Relaxed structures: Fe3Os on amorphous Al2O3

The learned potential PET-MAD made the oxide and the electrode by melting and quenching. DFT then relaxed the atoms toward forces of 0.1 eV/Å.

A periodic stack of oxide and electrode (Al58Fe74O87Os24), relaxed in r2SCAN:
243
Lattice="10.5 0 0 0 10.5 0 0 0 26.3634" pbc="T T T"
O 7.466 4.041 0.142
O 4.571 5.337 0.062
O 5.275 2.416 0.248
O 0.186 7.286 0.235
Al 1.441 3.153 0.318
O 6.527 10.181 0.332
O 3.222 0.228 0.434
Al 6.334 8.47 0.425
Al 5.799 4.136 0.511
O 0.937 1.449 0.695
Al 2.997 5.24 0.843
O 7.984 7.89 0.882
Al 6.453 1.206 1.077
Al 8.703 3.425 1.164
O 10.459 3.869 1.202
O 4.88 8.006 1.261
O 1.575 9.159 1.282
O 2.905 3.529 1.43
O 8.22 1.682 1.484
Al 1.815 0.347 1.81
Al 0.953 7.618 1.933
O 2.16 6.271 1.953
O 5.607 4.051 2.299
Al 4.177 2.763 2.495
O 5.468 1.356 2.564
O 9.918 6.689 2.562
Al 9.034 0.583 2.674
O 8.542 4.335 2.71
Al 10.275 4.931 2.728
Al 8.336 7.587 2.678
O 6.757 6.674 2.761
O 0.305 0.459 2.94
O 2.997 1.02 2.912
Al 5.178 7.539 2.891
O 8.462 9.397 2.884
Al 6.9 4.929 3.143
Al 4.457 0.224 3.468
O 1.266 4.712 3.713
O 1.466 7.866 3.719
Al 2.34 6.254 3.768
O 4.174 6.395 3.762
O 5.117 9.095 3.803
O 3.601 3.301 4.072
O 8.514 0.99 4.286
Al 0.491 0.65 4.72
O 8.335 7.638 4.654
Al 8.431 9.437 4.695
Al 1.93 3.348 4.781
O 7.113 5.099 4.838
O 0.412 2.373 4.921
O 4.552 0.602 5.187
Al 1.002 8.667 5.219
O 6.199 2.583 5.312
O 10.062 9.728 5.25
O 1.946 10.187 5.449
Al 4.483 2.659 5.497
Al 7.518 1.461 5.638
O 9.879 5.176 5.572
Al 8.386 6.13 5.561
Al 4.328 6.228 5.571
O 2.544 6.279 5.588
Al 5.412 9.375 5.636
O 7.11 10.044 5.766
O 2.884 2.174 6.122
O 4.819 4.567 6.058
O 5.327 7.596 6.06
O 8.368 2.994 6.262
Al 10.124 3.434 6.268
O 1.431 4.11 6.338
Al 6.771 4.078 6.277
O 0.376 7.51 6.317
Al 0.96 5.837 6.43
Al 3.19 0.428 6.582
O 7.701 5.561 7.123
O 4.581 9.814 7.192
Fe 2.045 2.926 7.819
Fe 8.337 10.195 7.751
Fe 4.405 4.491 7.961
Fe 5.593 7.657 8.047
Fe 9.973 7.777 7.952
Fe 8.211 2.236 8.122
Fe 5.995 0.25 8.465
Os 10.486 1.52 8.544
Fe 6.008 2.729 8.529
Fe 6.513 5.532 8.707
Os 9.054 5.618 8.769
Fe 0.137 3.92 8.874
Fe 1.951 0.313 9.046
Fe 1.11 6.065 8.988
Fe 3.977 9.274 9.01
Os 3.814 1.974 9.103
Fe 3.662 6.565 9.269
Fe 1.763 8.303 9.356
Os 7.734 8.443 9.435
Os 10.185 9.663 9.447
Fe 2.656 4.435 9.88
Os 8.109 0.595 10.153
Fe 5.157 4.329 10.25
Fe 7.457 3.522 10.267
Fe 9.895 7.406 10.44
Fe 1.54 2.51 10.548
Fe 9.523 2.628 10.485
Os 5.761 7.119 10.556
Fe 5.859 1.591 10.735
Fe 5.893 9.634 10.788
Fe 7.959 5.834 10.908
Fe 3.279 0.224 11.004
Os 10.299 4.924 11.165
Fe 0.224 0.747 11.304
Os 1.751 6.561 11.287
Fe 3.789 2.752 11.446
Os 3.612 8.312 11.369
Fe 1.23 9.063 11.632
Fe 3.99 5.647 11.937
Fe 9.298 9.61 12.002
Os 7.658 7.923 12.121
Os 8.09 1.904 12.441
Os 6.051 3.551 12.461
Fe 2.071 4.258 12.493
Fe 4.848 0.691 12.74
Os 0.035 2.837 12.753
Fe 6.306 5.954 12.774
Fe 10.192 7.236 12.791
Os 2.12 1.265 12.93
Fe 8.413 4.361 12.939
Fe 7.075 10.276 12.885
Fe 5.235 8.156 13.158
Fe 3.93 3.312 13.65
Fe 2.332 7.156 13.694
Fe 3.169 9.532 13.866
Os 0.158 5.077 13.976
Fe 8.355 6.508 14.018
Os 0.558 9.189 13.986
Fe 9.995 0.851 14.076
Fe 4.455 5.773 14.251
Fe 6.166 2.074 14.451
Fe 8.504 8.846 14.465
Fe 1.601 2.795 14.842
Fe 3.825 1.24 14.905
Fe 9.133 3.006 14.906
Os 6.557 4.639 14.902
Os 5.728 9.852 14.937
Fe 2.429 5.092 15.128
Fe 1.622 0.436 15.43
Fe 7.994 0.865 15.364
Os 6.484 7.255 15.397
Fe 10.496 7.077 15.534
Fe 4.052 7.8 15.547
Fe 8.79 5.143 15.875
Os 4.359 3.435 15.976
Fe 1.846 8.59 16.006
Os 9.891 9.719 16.423
Fe 0.608 4.223 16.462
Fe 10.449 1.725 16.602
Fe 7.232 3.002 16.644
Fe 3.706 10.066 16.596
Fe 5.608 1.221 16.72
Fe 4.68 5.746 16.832
Os 7.337 9.462 16.785
Fe 2.073 6.463 17
Fe 2.691 1.887 17.089
Fe 8.562 7.39 17.112
Fe 7.139 5.309 17.641
Fe 8.258 1.104 17.845
Fe 2.636 4.29 17.826
Fe 5.909 7.586 17.779
Fe 1.498 10.291 17.823
Fe 9.241 3.509 17.858
Fe 3.477 8.157 18.004
Fe 5.303 3.698 18.113
Os 10.103 5.817 18.06
Fe 0.536 8.095 18.064
Fe 5.52 9.941 18.295
O 8.73 2.473 19.503
Al 7.334 3.613 19.615
O 2.006 4.756 19.617
Al 2.36 6.488 19.718
O 3.707 7.679 19.912
O 0.926 7.494 20.15
O 5.458 10.081 20.16
Al 8.932 6.39 20.368
Al 1.204 9.249 20.394
O 0.872 2.356 20.641
O 6.049 2.65 20.604
O 7.747 4.969 20.704
O 2.752 10.211 20.7
O 10.381 10.412 20.688
Al 9.649 1.639 20.791
Al 4.186 9.098 20.812
Al 6.336 0.874 20.924
O 8.508 8.031 20.896
O 3.279 2.724 21.022
O 8.026 0.553 21.059
Al 1.816 3.839 21.069
Al 2.217 1.302 21.2
Al 8.924 9.587 21.415
O 2.499 6.132 21.625
Al 4.753 3.373 21.661
O 5.119 5.153 21.685
O 9.971 6.008 21.816
Al 0.961 6.94 22.095
Al 6.837 4.945 22.185
O 1.259 8.692 22.218
Al 4.072 6.506 22.341
O 9.546 2.412 22.4
O 4.611 8.294 22.359
O 5.542 0.699 22.456
O 1.52 0.993 22.816
O 1.703 3.801 22.922
O 6.918 3.409 23.053
O 7.474 6.245 23.055
O 9.468 9.955 23.155
Al 0.579 2.46 23.317
Al 0.779 9.935 23.302
O 4.455 3.163 23.42
Al 9.396 5.991 23.555
Al 5.868 1.968 23.739
Al 5.101 9.758 23.727
Al 8.527 2.927 23.799
O 0.672 6.578 23.844
O 6.89 9.295 23.863
O 3.807 5.851 23.981
Al 7.206 7.567 24.094
Al 3.048 4.072 24.179
O 9.332 4.401 24.206
O 7.557 1.505 24.412
Al 8.217 10.38 24.395
O 8.87 7.467 24.6
O 4.87 0.788 24.656
O 10.28 1.944 24.797
O 4.094 8.811 24.875
O 1.304 9.848 24.988
O 2.648 2.651 25.293
Al 1.237 6.487 25.448
Al 4.345 6.97 25.374
O 6.105 7.294 25.393
Al 0.208 0.549 25.766
Al 3.883 1.503 25.845
O 1.842 4.848 25.821
O 9.272 9.972 25.834
O 2.691 7.28 26.007
Al 9.282 8.174 26.13
Al 2.714 9.157 26.068

A periodic stack of oxide and electrode (Al58Fe74O87Os24), relaxed in r2SCAN:
243
Lattice="10.5 0 0 0 10.5 0 0 0 27.0846" pbc="T T T"
O 1.973 1.248 0.029
O 7.379 1.744 0.133
Al 1.723 8.24 0.131
O 8.22 9.556 0.058
Al 3.944 1.349 0.385
Al 9.429 5.165 0.537
Al 2.23 5.576 0.549
O 5.947 7.602 0.539
O 5.255 0.04 0.565
O 4.874 2.894 0.662
Al 7.018 0.169 0.758
Al 4.715 8.887 0.758
Al 9.868 9.656 0.918
O 0.62 4.999 0.951
O 8.883 3.539 1.073
O 8.515 6.474 1.065
Al 6.641 3.174 1.173
O 9.939 0.843 1.359
O 2.373 7.125 1.378
O 1.25 9.48 1.471
Al 1.404 0.899 1.719
Al 6.965 6.58 1.718
O 6.126 4.965 1.896
O 3.202 1.356 2.09
O 2.786 4.619 2.108
Al 9.281 2.207 2.318
O 4.108 8.947 2.396
O 9.47 8.853 2.412
O 0.709 2.549 2.505
Al 1.107 4.253 2.514
O 6.802 9.965 2.494
O 7.389 2.239 2.616
Al 4.477 4.813 2.566
Al 3.109 7.575 2.882
O 7.118 7.459 3.307
Al 0.537 9.165 3.279
O 4.379 6.429 3.352
O 1.24 0.254 3.507
Al 8.078 9.09 3.493
Al 5.233 9.732 3.521
Al 3.769 2.064 3.575
O 4.697 3.581 3.796
O 0.216 4.819 3.833
O 1.728 7.949 3.902
O 5.067 0.917 3.997
Al 6.803 1.417 4.055
O 9.537 1.767 4.182
Al 0.842 1.746 4.282
Al 5.742 7.066 4.393
O 2.385 2.617 4.595
O 9.714 9.182 4.708
O 7.675 0.015 4.759
O 5.176 8.619 4.83
O 6.726 2.71 5.243
O 6.112 5.62 5.325
Al 5.435 3.949 5.449
Al 9.278 0.448 5.521
Al 0.018 5.115 5.497
Al 1.635 7.303 5.545
O 2.177 5.666 5.553
Al 2.548 3.967 5.819
O 8.811 4.732 5.867
O 0.642 0.947 6.016
O 10.457 6.857 5.982
Al 9.346 8.2 6.153
Al 8.008 3.219 6.285
O 7.74 7.549 6.268
O 0.833 3.746 6.498
O 4.096 3.755 6.492
Al 7.475 5.792 6.519
O 1.92 8.707 6.552
O 8.939 1.856 6.793
O 9.676 9.678 7.072
Al 0.189 2.234 7.287
O 6.835 4.148 7.266
Al 0.998 10.083 7.285
Fe 6.669 7.803 8.06
Fe 2.878 8.103 8.135
Fe 1.268 4.231 8.729
Fe 6.374 3.003 8.767
Fe 9.014 6.785 8.923
Fe 5.349 0.592 8.959
Fe 8.168 1.388 8.95
Fe 7.284 5.242 8.999
Fe 4.739 6.197 9.048
Os 9.608 9.796 9.303
Fe 0.666 1.319 9.363
Os 2.881 2.134 9.486
Fe 2.304 10.074 9.474
Fe 9.494 3.729 9.584
Fe 0.904 8.018 9.62
Os 4.668 8.692 9.631
Fe 7.223 9.537 9.648
Fe 3.069 4.491 10.347
Fe 6.788 7.29 10.444
Os 0.284 5.702 10.518
Os 2.811 6.815 10.539
Os 4.975 2.8 10.635
Fe 5.749 5.063 10.797
Fe 4.106 0.511 10.922
Fe 1.088 3.214 10.983
Fe 7.638 3.277 10.961
Fe 6.75 1.134 11.118
Os 9.576 1.499 11.102
Os 9.169 7.834 11.106
Fe 8.35 5.477 11.263
Fe 0.378 9.729 11.39
Fe 1.834 0.996 11.717
Fe 2.956 9.099 11.66
Fe 5.78 9.51 11.718
Fe 4.905 7.295 11.921
Fe 8.367 10.06 11.931
Fe 0.927 7.518 12.187
Fe 3.209 2.85 12.35
Fe 9.823 3.717 12.492
Fe 1.598 5.184 12.574
Fe 4.183 5.029 12.662
Fe 6.021 3.37 12.896
Fe 6.614 5.756 12.949
Fe 5.107 1.251 13.021
Fe 8.117 1.874 13.136
Os 7.278 8.01 13.056
Fe 9.523 6.316 13.258
Fe 2.98 7.221 13.334
Os 10.491 0.795 13.46
Fe 9.665 8.729 13.574
Fe 1.569 9.305 13.616
Fe 1.368 2.91 13.841
Fe 4.42 9.21 13.765
Os 6.845 10.305 13.977
Os 2.802 0.787 14.068
Os 8.106 4.315 14.183
Fe 4.981 6.895 14.52
Fe 4.012 2.779 14.786
Os 0.211 4.814 14.836
Os 2.815 5.024 14.777
Fe 1.148 7.139 14.832
Fe 6.839 2.284 15.05
Os 5.586 4.572 15.107
Fe 8.82 0.482 15.239
Fe 9.636 2.622 15.167
Fe 7.201 6.534 15.321
Fe 4.997 0.515 15.458
Fe 8.011 8.687 15.536
Fe 2.824 9.263 15.746
Fe 1.055 1.281 15.822
Os 0.153 9.366 15.772
Fe 5.58 8.755 16.063
Fe 3.24 7.016 16.253
Fe 9.753 7.045 16.259
Fe 2.205 3.269 16.583
Os 8.794 4.811 16.601
Fe 7.046 0.341 16.78
Os 3.254 1.08 16.964
Os 5.361 2.615 17.008
Fe 1.252 5.461 17.002
Fe 3.89 4.842 17.166
Fe 10.434 3.326 17.364
Os 6.504 4.819 17.367
Os 9.735 0.935 17.477
Fe 7.82 2.568 17.62
Fe 7.753 7.008 17.637
Fe 5.197 6.855 17.685
Fe 1.198 7.799 17.712
Fe 8.962 9.08 17.676
Os 1.391 10.214 17.836
Os 3.727 8.866 18.062
Fe 5.322 0.537 18.402
Fe 6.465 8.944 18.363
Fe 1.328 2.068 18.794
Fe 3.764 2.891 18.84
Fe 2.892 6.427 18.77
Fe 7.932 0.472 19.077
Fe 3.071 0.366 19.504
Al 0.402 4.566 19.559
Al 9.357 7.203 19.615
O 0.481 7.875 19.836
O 1.911 5.374 20.095
O 0.452 2.923 20.329
O 9.533 5.521 20.278
O 9.068 0.49 20.608
O 4.26 3.568 20.564
O 6.706 5.663 20.94
O 8.397 7.986 20.977
O 2.42 0.874 21.236
Al 9.609 2.089 21.155
O 8.302 3.177 21.213
Al 3.126 2.491 21.428
Al 8.271 4.838 21.376
Al 1.276 8.101 21.369
Al 5.296 4.714 21.484
Al 9.001 9.54 21.56
Al 2.455 5.402 21.758
O 2.876 8.796 21.774
O 4.113 6.087 21.86
Al 7.209 7.072 21.933
O 0.129 9.197 22.209
O 2.267 3.747 22.311
O 1.454 6.681 22.444
Al 4.177 7.795 22.591
O 5.963 8.086 22.567
Al 2.984 10.468 22.629
O 5.858 3.737 22.766
O 7.909 9.961 22.85
O 9.89 1.768 22.888
O 8.234 5.928 22.882
O 3.791 1.888 23.018
O 4.501 9.931 23.322
Al 6.273 9.76 23.535
Al 5.421 2.384 23.731
Al 8.526 0.946 23.939
O 10.486 4.82 23.893
O 6.649 1.12 24.019
Al 2.953 3.463 23.984
Al 0.315 9.202 23.953
Al 10.41 3.039 24.096
O 2.715 5.218 24.23
Al 1.176 6.18 24.208
O 1.829 10.204 24.153
O 3.588 7.783 24.282
O 10.367 7.464 24.361
Al 9.054 5.969 24.485
O 1.548 2.546 24.666
O 9.488 10.057 24.738
O 4.45 3.264 24.978
O 9.06 2.335 25.053
Al 4.093 9.421 25.083
O 5.889 8.995 25.197
O 5.373 6.029 25.338
Al 3.592 6.312 25.341
O 8.015 7.309 25.295
Al 2.13 1.043 25.405
O 3.837 0.668 25.617
Al 6.344 7.373 25.836
Al 9.004 8.678 25.799
O 9.11 4.857 25.923
O 1.817 6.681 26.039
Al 5.094 4.244 26.3
Al 8.288 3.141 26.392
O 6.791 4.053 26.601
O 0.055 8.653 26.656
O 3.402 8.768 26.665
O 3.68 5.178 26.802
